Relaxed structures from a DFT study of the reaction SiHCl3(g) → SiCl3* + H* (dissociative adsorption; SiCl3 goes to the Si atom and H to the Ge atom) at the two atoms of one dimer (bare Si and bare Ge) on otherwise H-covered Si(001)-2×1

They can include metastable forms and reference structures, such as a clean host or a free molecule. Learned potentials proposed many of the starting structures, and made any amorphous part.

A slab (Cl3GeH47Si112), relaxed in r2SCAN+rVV10 with the first 64 atoms held:
163
Lattice="15.3748 0 0 0 15.3748 0 0 0 27.5" pbc="T T F"
H 1.922 0.789 6
H 5.766 0.789 6
H 9.609 0.789 6
H 13.453 0.789 6
H 1.922 3.055 6
H 5.766 3.055 6
H 9.609 3.055 6
H 13.453 3.055 6
H 1.922 4.633 6
H 5.766 4.633 6
H 9.609 4.633 6
H 13.453 4.633 6
H 1.922 6.899 6
H 5.766 6.899 6
H 9.609 6.899 6
H 13.453 6.899 6
H 1.922 8.476 6
H 5.766 8.476 6
H 9.609 8.476 6
H 13.453 8.476 6
H 1.922 10.742 6
H 5.766 10.742 6
H 9.609 10.742 6
H 13.453 10.742 6
H 1.922 12.32 6
H 5.766 12.32 6
H 9.609 12.32 6
H 13.453 12.32 6
H 1.922 14.586 6
H 5.766 14.586 6
H 9.609 14.586 6
H 13.453 14.586 6
Si 1.922 1.922 6.968
Si 5.766 1.922 6.968
Si 9.609 1.922 6.968
Si 13.453 1.922 6.968
Si 1.922 5.766 6.968
Si 5.766 5.766 6.968
Si 9.609 5.766 6.968
Si 13.453 5.766 6.968
Si 1.922 9.609 6.968
Si 5.766 9.609 6.968
Si 9.609 9.609 6.968
Si 13.453 9.609 6.968
Si 1.922 13.453 6.968
Si 5.766 13.453 6.968
Si 9.609 13.453 6.968
Si 13.453 13.453 6.968
Si 0 1.922 8.327
Si 3.844 1.922 8.327
Si 7.687 1.922 8.327
Si 11.531 1.922 8.327
Si 0 5.766 8.327
Si 3.844 5.766 8.327
Si 7.687 5.766 8.327
Si 11.531 5.766 8.327
Si 0 9.609 8.327
Si 3.844 9.609 8.327
Si 7.687 9.609 8.327
Si 11.531 9.609 8.327
Si 0 13.453 8.327
Si 3.844 13.453 8.327
Si 7.687 13.453 8.327
Si 11.531 13.453 8.327
Si 3.879 0 9.686
Si 7.656 0 9.684
Si 11.566 0 9.683
Si 15.344 0 9.682
Si 3.873 3.843 9.683
Si 7.652 3.843 9.682
Si 11.564 3.844 9.684
Si 15.338 3.845 9.685
Si 3.874 7.687 9.684
Si 7.66 7.687 9.686
Si 11.57 7.687 9.685
Si 15.34 7.687 9.685
Si 3.873 11.531 9.683
Si 7.652 11.532 9.682
Si 11.564 11.531 9.684
Si 15.338 11.53 9.685
Si 1.924 0 10.958
Si 9.611 0 10.957
Si 1.919 3.844 10.958
Si 9.605 3.84 10.953
Si 1.921 7.687 10.96
Si 9.615 7.687 10.961
Si 1.919 11.531 10.958
Si 9.606 11.534 10.953
Si 5.769 0 11.129
Si 13.457 0 11.122
Si 5.763 3.84 11.123
Si 13.45 3.85 11.131
Si 5.768 7.687 11.12
Si 13.456 7.687 11.132
Si 5.763 11.535 11.123
Si 13.45 11.525 11.131
Si 1.923 1.922 12.274
Si 9.615 1.921 12.272
Si 1.92 5.765 12.276
Si 9.648 5.762 12.276
Si 1.92 9.61 12.276
Si 9.647 9.612 12.276
Si 1.923 13.453 12.274
Si 9.615 13.453 12.272
Si 5.769 1.923 12.532
Si 13.456 1.921 12.522
Si 5.755 5.767 12.519
Si 13.434 5.768 12.538
Si 5.755 9.608 12.52
Si 13.434 9.607 12.538
Si 5.769 13.451 12.532
Si 13.455 13.454 12.521
Si 7.79 5.731 13.75
Si 0.109 1.922 13.766
Si 3.735 1.922 13.769
Si 7.805 1.924 13.769
Si 11.429 1.923 13.763
Si 0.1 5.765 13.762
Si 3.732 5.765 13.774
Si 11.42 5.828 13.808
Si 11.42 9.547 13.808
Si 0.1 9.61 13.762
Si 3.731 9.61 13.774
Si 7.789 9.644 13.751
Si 0.109 13.453 13.766
Si 3.735 13.453 13.768
Si 7.805 13.451 13.768
Si 11.429 13.452 13.763
Si 8.729 7.687 14.619
Si 0.717 0 14.985
Si 3.126 0 14.987
Si 8.415 0 14.988
Si 10.824 0 14.982
Si 0.713 3.846 14.985
Si 3.122 3.842 14.99
Si 8.449 3.837 14.989
Si 10.855 3.859 14.971
Si 0.705 7.687 14.979
Si 3.109 7.688 14.986
Si 0.713 11.529 14.985
Si 3.122 11.533 14.989
Si 8.449 11.538 14.989
Si 10.855 11.515 14.971
Ge 11.035 7.687 15.379
H 7.751 7.678 16.342
H 0.183 0 16.38
H 3.661 0 16.381
H 7.88 -0.001 16.382
H 11.358 0 16.376
H 0.18 3.843 16.38
H 3.655 3.839 16.385
H 11.365 3.835 16.375
H 7.905 3.854 16.378
H 0.176 7.687 16.375
H 3.617 7.688 16.387
H 0.18 11.531 16.38
H 3.655 11.537 16.385
H 7.904 11.522 16.378
H 11.365 11.539 16.375
Cl 5.878 6.016 17.71
Si 7.02 7.681 17.653
Cl 5.891 9.356 17.705
Cl 8.407 7.681 19.116

A slab (Cl3GeH47Si112), relaxed in r2SCAN+rVV10 with the first 64 atoms held:
163
Lattice="15.3748 0 0 0 15.3748 0 0 0 27.5" pbc="T T F"
H 1.922 0.789 6
H 5.766 0.789 6
H 9.609 0.789 6
H 13.453 0.789 6
H 1.922 3.055 6
H 5.766 3.055 6
H 9.609 3.055 6
H 13.453 3.055 6
H 1.922 4.633 6
H 5.766 4.633 6
H 9.609 4.633 6
H 13.453 4.633 6
H 1.922 6.899 6
H 5.766 6.899 6
H 9.609 6.899 6
H 13.453 6.899 6
H 1.922 8.476 6
H 5.766 8.476 6
H 9.609 8.476 6
H 13.453 8.476 6
H 1.922 10.742 6
H 5.766 10.742 6
H 9.609 10.742 6
H 13.453 10.742 6
H 1.922 12.32 6
H 5.766 12.32 6
H 9.609 12.32 6
H 13.453 12.32 6
H 1.922 14.586 6
H 5.766 14.586 6
H 9.609 14.586 6
H 13.453 14.586 6
Si 1.922 1.922 6.968
Si 5.766 1.922 6.968
Si 9.609 1.922 6.968
Si 13.453 1.922 6.968
Si 1.922 5.766 6.968
Si 5.766 5.766 6.968
Si 9.609 5.766 6.968
Si 13.453 5.766 6.968
Si 1.922 9.609 6.968
Si 5.766 9.609 6.968
Si 9.609 9.609 6.968
Si 13.453 9.609 6.968
Si 1.922 13.453 6.968
Si 5.766 13.453 6.968
Si 9.609 13.453 6.968
Si 13.453 13.453 6.968
Si 0 1.922 8.327
Si 3.844 1.922 8.327
Si 7.687 1.922 8.327
Si 11.531 1.922 8.327
Si 0 5.766 8.327
Si 3.844 5.766 8.327
Si 7.687 5.766 8.327
Si 11.531 5.766 8.327
Si 0 9.609 8.327
Si 3.844 9.609 8.327
Si 7.687 9.609 8.327
Si 11.531 9.609 8.327
Si 0 13.453 8.327
Si 3.844 13.453 8.327
Si 7.687 13.453 8.327
Si 11.531 13.453 8.327
Si 3.879 0 9.685
Si 7.656 0 9.684
Si 11.566 -0.001 9.683
Si 15.344 0 9.682
Si 3.874 3.844 9.684
Si 7.651 3.844 9.683
Si 11.564 3.844 9.684
Si 15.339 3.845 9.687
Si 3.875 7.687 9.684
Si 7.66 7.687 9.686
Si 11.57 7.687 9.684
Si 15.341 7.687 9.685
Si 3.873 11.532 9.683
Si 7.651 11.532 9.681
Si 11.563 11.531 9.684
Si 15.337 11.531 9.684
Si 1.923 0.001 10.958
Si 1.921 3.847 10.961
Si 9.605 3.839 10.954
Si 1.922 7.687 10.96
Si 9.616 7.684 10.961
Si 1.918 11.533 10.956
Si 9.603 11.534 10.952
Si 9.612 15.372 10.956
Si 5.769 0 11.129
Si 13.457 -0.001 11.121
Si 5.763 3.842 11.126
Si 13.45 3.85 11.131
Si 5.768 7.685 11.122
Si 13.456 7.688 11.131
Si 5.763 11.535 11.123
Si 13.449 11.526 11.13
Si 1.923 1.923 12.273
Si 9.618 1.918 12.269
Si 1.924 5.767 12.281
Si 9.65 5.76 12.279
Si 1.916 9.612 12.27
Si 9.649 9.611 12.273
Si 1.922 13.454 12.274
Si 9.613 13.452 12.273
Si 5.769 1.923 12.531
Si 13.457 1.92 12.52
Si 5.757 5.767 12.529
Si 13.438 5.77 12.538
Si 5.755 9.607 12.517
Si 13.436 9.607 12.536
Si 5.768 13.452 12.532
Si 13.455 13.454 12.522
Si 7.791 9.641 13.748
Si 0.109 1.922 13.765
Si 3.735 1.923 13.768
Si 7.807 1.919 13.763
Si 11.432 1.92 13.761
Si 7.795 5.727 13.761
Si 0.102 5.768 13.764
Si 3.733 5.77 13.786
Si 11.424 5.825 13.809
Si 0.1 9.612 13.761
Si 3.728 9.615 13.763
Si 11.421 9.551 13.804
Si 7.803 13.448 13.771
Si 0.109 13.454 13.766
Si 3.735 13.455 13.768
Si 11.428 13.45 13.764
Si 8.739 7.687 14.617
Si 0.717 0.001 14.986
Si 3.125 0.001 14.988
Si 10.824 -0.001 14.982
Si 0.71 3.846 14.984
Si 3.117 3.84 14.99
Si 8.458 3.825 14.987
Si 10.861 3.856 14.971
Si 0.704 7.692 14.982
Si 3.109 7.701 14.987
Si 0.714 11.53 14.984
Si 3.123 11.534 14.987
Si 8.445 11.532 14.991
Si 10.852 11.515 14.973
Si 8.416 15.373 14.988
Ge 11.046 7.691 15.372
H 0.182 0.001 16.38
H 3.661 0.002 16.381
H 7.88 0.003 16.381
H 11.358 0 16.376
H 0.178 3.842 16.379
H 3.641 3.825 16.389
H 7.918 3.821 16.378
H 11.371 3.83 16.376
H 0.175 7.694 16.378
H 3.624 7.735 16.387
H 7.715 7.765 16.368
H 0.181 11.531 16.379
H 3.661 11.527 16.38
H 7.891 11.503 16.378
H 11.365 11.537 16.376
Cl 5.8 5.852 17.314
Si 7.288 7.17 17.681
Cl 8.88 6.244 18.5
Cl 6.634 8.694 18.834

A slab (Cl3GeH47Si112), relaxed in r2SCAN+rVV10 with the first 64 atoms held:
163
Lattice="15.3748 0 0 0 15.3748 0 0 0 27.5" pbc="T T F"
H 1.922 0.789 6
H 5.766 0.789 6
H 9.609 0.789 6
H 13.453 0.789 6
H 1.922 3.055 6
H 5.766 3.055 6
H 9.609 3.055 6
H 13.453 3.055 6
H 1.922 4.633 6
H 5.766 4.633 6
H 9.609 4.633 6
H 13.453 4.633 6
H 1.922 6.899 6
H 5.766 6.899 6
H 9.609 6.899 6
H 13.453 6.899 6
H 1.922 8.476 6
H 5.766 8.476 6
H 9.609 8.476 6
H 13.453 8.476 6
H 1.922 10.742 6
H 5.766 10.742 6
H 9.609 10.742 6
H 13.453 10.742 6
H 1.922 12.32 6
H 5.766 12.32 6
H 9.609 12.32 6
H 13.453 12.32 6
H 1.922 14.586 6
H 5.766 14.586 6
H 9.609 14.586 6
H 13.453 14.586 6
Si 1.922 1.922 6.968
Si 5.766 1.922 6.968
Si 9.609 1.922 6.968
Si 13.453 1.922 6.968
Si 1.922 5.766 6.968
Si 5.766 5.766 6.968
Si 9.609 5.766 6.968
Si 13.453 5.766 6.968
Si 1.922 9.609 6.968
Si 5.766 9.609 6.968
Si 9.609 9.609 6.968
Si 13.453 9.609 6.968
Si 1.922 13.453 6.968
Si 5.766 13.453 6.968
Si 9.609 13.453 6.968
Si 13.453 13.453 6.968
Si 0 1.922 8.327
Si 3.844 1.922 8.327
Si 7.687 1.922 8.327
Si 11.531 1.922 8.327
Si 0 5.766 8.327
Si 3.844 5.766 8.327
Si 7.687 5.766 8.327
Si 11.531 5.766 8.327
Si 0 9.609 8.327
Si 3.844 9.609 8.327
Si 7.687 9.609 8.327
Si 11.531 9.609 8.327
Si 0 13.453 8.327
Si 3.844 13.453 8.327
Si 7.687 13.453 8.327
Si 11.531 13.453 8.327
Si 3.878 0 9.685
Si 7.656 0 9.684
Si 11.565 0 9.684
Si 15.343 0 9.683
Si 3.873 3.843 9.683
Si 7.653 3.843 9.681
Si 11.565 3.844 9.684
Si 15.337 3.845 9.686
Si 3.874 7.687 9.683
Si 7.661 7.687 9.685
Si 11.57 7.687 9.684
Si 15.339 7.687 9.685
Si 3.873 11.531 9.684
Si 7.652 11.532 9.682
Si 11.564 11.53 9.685
Si 15.338 11.53 9.686
Si 1.923 0 10.958
Si 9.611 -0.001 10.958
Si 1.919 3.844 10.958
Si 9.607 3.84 10.952
Si 1.92 7.687 10.958
Si 9.616 7.687 10.959
Si 1.919 11.531 10.958
Si 9.605 11.534 10.954
Si 5.768 -0.001 11.128
Si 13.456 0 11.124
Si 5.764 3.84 11.121
Si 13.45 3.851 11.133
Si 5.768 7.688 11.118
Si 13.455 7.687 11.134
Si 5.764 11.535 11.122
Si 13.45 11.525 11.132
Si 1.922 1.922 12.274
Si 9.614 1.921 12.272
Si 1.919 5.766 12.274
Si 9.649 5.762 12.273
Si 1.918 9.609 12.274
Si 9.647 9.61 12.276
Si 1.922 13.453 12.274
Si 9.613 13.452 12.274
Si 5.767 1.923 12.529
Si 13.455 1.922 12.524
Si 5.756 5.767 12.516
Si 13.436 5.77 12.543
Si 5.756 9.608 12.517
Si 13.438 9.606 12.541
Si 5.769 13.452 12.532
Si 13.455 13.454 12.524
Si 7.792 5.736 13.744
Si 0.11 1.923 13.767
Si 3.735 1.922 13.768
Si 7.801 1.922 13.766
Si 11.426 1.924 13.766
Si 0.105 5.768 13.767
Si 3.732 5.765 13.768
Si 11.418 5.829 13.81
Si 0.105 9.607 13.767
Si 3.732 9.61 13.768
Si 7.789 9.643 13.752
Si 11.42 9.553 13.807
Si 7.803 13.449 13.771
Si 0.11 13.452 13.767
Si 3.735 13.453 13.768
Si 11.427 13.452 13.766
Si 8.72 7.689 14.624
Si 0.718 0 14.986
Si 3.126 0 14.987
Si 8.412 0 14.989
Si 10.821 0.001 14.983
Si 0.717 3.846 14.986
Si 3.126 3.843 14.987
Si 8.438 3.839 14.983
Si 10.847 3.86 14.973
Si 0.718 7.688 14.989
Si 3.127 7.687 14.988
Si 0.716 11.529 14.986
Si 3.125 11.532 14.987
Si 8.443 11.535 14.994
Si 10.85 11.517 14.976
Ge 11.035 7.694 15.371
H 0.184 0 16.381
H 3.663 0.001 16.381
H 7.876 0.003 16.382
H 11.354 0.002 16.378
H 0.185 3.843 16.381
H 3.664 3.847 16.38
H 11.354 3.836 16.38
H 7.877 3.86 16.369
H 0.188 7.687 16.384
H 3.667 7.688 16.38
H 0.184 11.531 16.381
H 3.663 11.528 16.38
H 7.889 11.509 16.38
H 11.364 11.539 16.379
Cl 7.274 7.647 17.123
H 9.468 5.798 17.439
Si 8.612 6.608 18.309
Cl 9.694 7.94 19.372
Cl 7.529 5.427 19.548
